Relaxed point defects in KZnHTe (P21/m)

Each is one defect in a periodic cell, named by the atoms that it adds and removes. Nearby atoms may have rearranged, and its site needn't be the most stable one. Unless it was free, the lattice is the bulk crystal's, which may come from another functional.

One Zn vacancy (H16K16Te16Zn15), relaxed in r2SCAN+rVV10:
63
Lattice="-6.6134 0 -10.0292 10.234 -8.5317 0.0966 0 -17.0635 0" pbc="T T T"
Zn -5.681 -15.996 -9.169
Zn -5.681 -11.732 -9.169
Zn -5.777 -7.451 -9.183
Zn -5.777 -3.214 -9.183
Te -3.204 -7.436 -8.828
Te -3.204 -3.229 -8.828
Te -3.164 -15.918 -8.643
Te -3.164 -11.81 -8.643
K 0.233 -16.159 -8.46
K 0.233 -11.569 -8.46
K 0.21 -20.279 -8.302
K 0.21 -7.449 -8.302
Te 3.189 -18.136 -8.08
Te 3.189 -9.592 -8.08
Te 3.19 -22.396 -8.039
Te 3.143 -13.864 -8.032
Zn -2.671 -18.137 -7.309
Zn -2.671 -9.591 -7.309
Zn -2.649 -5.332 -7.283
H -1.047 -13.864 -7.04
H -1.067 -18.182 -6.937
H -1.067 -9.546 -6.937
H -1.052 -5.332 -6.934
H -0.345 -13.864 -6.763
H -3.633 -9.534 -5.999
H -3.622 -5.332 -5.997
H -3.633 -1.131 -5.999
K 5.039 -20.167 -5.752
K 5.039 -7.561 -5.752
K 5.103 -15.968 -5.726
K 5.103 -11.76 -5.726
K -1.61 -9.59 -4.197
K -1.59 -5.332 -4.16
K -1.61 -1.075 -4.197
K -1.523 -13.864 -4.086
H 7.11 -24.414 -3.981
H 7.11 -20.378 -3.981
H 7.144 -15.974 -3.874
H 7.144 -11.754 -3.874
H 4.559 -20.303 -2.998
H 4.559 -7.426 -2.998
H 4.562 -15.984 -2.925
H 4.562 -11.744 -2.925
Zn 6.154 -20.321 -2.662
Zn 6.154 -7.407 -2.662
Zn 6.159 -15.989 -2.6
Zn 6.159 -11.739 -2.6
Te 0.326 -7.47 -1.851
Te 0.326 -3.195 -1.851
Te 0.357 -15.981 -1.848
Te 0.357 -11.748 -1.848
K 3.279 -5.332 -1.598
K 3.3 -18.067 -1.449
K 3.318 -13.864 -1.444
K 3.3 -9.661 -1.449
Te 6.724 -18.191 -1.155
Te 6.724 -9.537 -1.155
Te 6.721 -22.396 -1.077
Te 6.719 -13.864 -1.05
Zn 9.307 -22.396 -0.675
Zn 9.3 -18.155 -0.737
Zn 9.296 -13.864 -0.71
Zn 9.3 -9.573 -0.737
